Relaxed structures: GeSb4STe6

In GeSb4STe6, one Sb atom in 12 (next to 6 Te) was replaced by Hf, Pb or Bi. All runs used one cell of 36 atoms, in which the atoms and the lattice relaxed.

GeSb4STe6 (P-3m1), relaxed in r2SCAN+rVV10:
{"group": "P-3m1", "cell": {"a": 4.221, "c": 23.509}, "sites": [["Ge", "1a", 0, 0, 0], ["S", "1b", 0, 0, 0.5], ["Sb", "2d", "1/3", "2/3", 0.569], ["Sb", "2d", "1/3", "2/3", 0.8417], ["Te", "2c", 0, 0, 0.2314], ["Te", "2d", "1/3", "2/3", 0.072], ["Te", "2d", "1/3", "2/3", 0.3578]]}

GeSb4STe6 (P-3m1), relaxed in rVV10:
{"group": "P-3m1", "cell": {"a": 4.318, "c": 23.52}, "sites": [["Ge", "1a", 0, 0, 0], ["S", "1b", 0, 0, 0.5], ["Sb", "2d", "1/3", "2/3", 0.162], ["Sb", "2d", "1/3", "2/3", 0.4293], ["Te", "2c", 0, 0, 0.2362], ["Te", "2d", "1/3", "2/3", 0.6449], ["Te", "2d", "1/3", "2/3", 0.9261]]}

Hf substituting for Sb (next to 6 Te) in GeSb4STe6 (P-3m1), 1 in 12, relaxed in r2SCAN+rVV10:
{"group": "P31m", "cell": {"a": 7.343, "c": 23.358}, "sites": [["Ge", "3c", 0, 0.6723, 0.0029], ["Hf", "1a", 0, 0, 0.8491], ["S", "3c", 0, 0.6609, 0.4985], ["Sb", "1a", 0, 0, 0.5691], ["Sb", "2b", "1/3", "2/3", 0.5676], ["Sb", "2b", "1/3", "2/3", 0.8419], ["Sb", "3c", 0, 0.3331, 0.4303], ["Sb", "3c", 0, 0.3365, 0.1589], ["Te", "1a", 0, 0, 0.0704], ["Te", "1a", 0, 0, 0.3565], ["Te", "2b", "1/3", "2/3", 0.0701], ["Te", "2b", "1/3", "2/3", 0.3575], ["Te", "3c", 0, 0.3176, 0.9241], ["Te", "3c", 0, 0.3319, 0.6405], ["Te", "3c", 0, 0.666, 0.2306], ["Te", "3c", 0, 0.6839, 0.7745]]}

Hf substituting for Sb (next to 6 Te) in GeSb4STe6 (P-3m1), 1 in 12, relaxed in rVV10:
{"group": "P31m", "cell": {"a": 7.496, "c": 23.478}, "sites": [["Ge", "3c", 0, 0.6743, 0.0026], ["Hf", "1a", 0, 0, 0.8478], ["S", "3c", 0, 0.6608, 0.4984], ["Sb", "1a", 0, 0, 0.5712], ["Sb", "2b", "1/3", "2/3", 0.5694], ["Sb", "2b", "1/3", "2/3", 0.836], ["Sb", "3c", 0, 0.3334, 0.4292], ["Sb", "3c", 0, 0.3378, 0.1633], ["Te", "1a", 0, 0, 0.0721], ["Te", "1a", 0, 0, 0.3544], ["Te", "2b", "1/3", "2/3", 0.0714], ["Te", "2b", "1/3", "2/3", 0.3553], ["Te", "3c", 0, 0.3174, 0.9213], ["Te", "3c", 0, 0.3324, 0.6431], ["Te", "3c", 0, 0.6663, 0.2359], ["Te", "3c", 0, 0.689, 0.7697]]}

Pb substituting for Sb (next to 6 Te) in GeSb4STe6 (P-3m1), 1 in 12, relaxed in r2SCAN+rVV10:
{"group": "P31m", "cell": {"a": 7.3, "c": 23.563}, "sites": [["Ge", "3c", 0, 0.6673, 0.0004], ["Pb", "1a", 0, 0, 0.8426], ["S", "3c", 0, 0.6607, 0.499], ["Sb", "1a", 0, 0, 0.5682], ["Sb", "2b", "1/3", "2/3", 0.5681], ["Sb", "2b", "1/3", "2/3", 0.8385], ["Sb", "3c", 0, 0.3328, 0.1592], ["Sb", "3c", 0, 0.3334, 0.4295], ["Te", "1a", 0, 0, 0.0755], ["Te", "1a", 0, 0, 0.3558], ["Te", "2b", "1/3", "2/3", 0.0748], ["Te", "2b", "1/3", "2/3", 0.3566], ["Te", "3c", 0, 0.3285, 0.6413], ["Te", "3c", 0, 0.3388, 0.9318], ["Te", "3c", 0, 0.651, 0.7661], ["Te", "3c", 0, 0.6662, 0.2333]]}

Pb substituting for Sb (next to 6 Te) in GeSb4STe6 (P-3m1), 1 in 12, relaxed in rVV10:
{"group": "P31m", "cell": {"a": 7.484, "c": 23.521}, "sites": [["Ge", "3c", 0, 0.6675, 0.9998], ["Pb", "1a", 0, 0, 0.8393], ["S", "3c", 0, 0.6607, 0.4993], ["Sb", "1a", 0, 0, 0.5698], ["Sb", "2b", "1/3", "2/3", 0.5698], ["Sb", "2b", "1/3", "2/3", 0.8343], ["Sb", "3c", 0, 0.333, 0.1626], ["Sb", "3c", 0, 0.3336, 0.4284], ["Te", "1a", 0, 0, 0.0773], ["Te", "1a", 0, 0, 0.354], ["Te", "2b", "1/3", "2/3", 0.0766], ["Te", "2b", "1/3", "2/3", 0.3546], ["Te", "3c", 0, 0.3284, 0.6439], ["Te", "3c", 0, 0.3394, 0.93], ["Te", "3c", 0, 0.6546, 0.7614], ["Te", "3c", 0, 0.6662, 0.2376]]}

Bi substituting for Sb (next to 6 Te) in GeSb4STe6 (P-3m1), 1 in 12, relaxed in r2SCAN+rVV10:
{"group": "P31m", "cell": {"a": 7.324, "c": 23.553}, "sites": [["Bi", "1a", 0, 0, 0.8426], ["Ge", "3c", 0, 0.6696, 0.0012], ["S", "3c", 0, 0.6641, 0.4994], ["Sb", "1a", 0, 0, 0.5681], ["Sb", "2b", "1/3", "2/3", 0.5682], ["Sb", "2b", "1/3", "2/3", 0.8412], ["Sb", "3c", 0, 0.3333, 0.4306], ["Sb", "3c", 0, 0.3342, 0.1588], ["Te", "1a", 0, 0, 0.0729], ["Te", "1a", 0, 0, 0.3575], ["Te", "2b", "1/3", "2/3", 0.0728], ["Te", "2b", "1/3", "2/3", 0.3579], ["Te", "3c", 0, 0.331, 0.641], ["Te", "3c", 0, 0.3349, 0.9294], ["Te", "3c", 0, 0.6565, 0.7677], ["Te", "3c", 0, 0.6663, 0.2317]]}

Bi substituting for Sb (next to 6 Te) in GeSb4STe6 (P-3m1), 1 in 12, relaxed in rVV10:
{"group": "P31m", "cell": {"a": 7.491, "c": 23.548}, "sites": [["Bi", "1a", 0, 0, 0.8391], ["Ge", "3c", 0, 0.6696, 0.001], ["S", "3c", 0, 0.6645, 0.4995], ["Sb", "1a", 0, 0, 0.5698], ["Sb", "2b", "1/3", "2/3", 0.57], ["Sb", "2b", "1/3", "2/3", 0.8373], ["Sb", "3c", 0, 0.3335, 0.429], ["Sb", "3c", 0, 0.3344, 0.1625], ["Te", "1a", 0, 0, 0.0746], ["Te", "1a", 0, 0, 0.355], ["Te", "2b", "1/3", "2/3", 0.0746], ["Te", "2b", "1/3", "2/3", 0.3551], ["Te", "3c", 0, 0.3311, 0.6439], ["Te", "3c", 0, 0.3351, 0.9273], ["Te", "3c", 0, 0.6585, 0.7629], ["Te", "3c", 0, 0.6665, 0.2364]]}
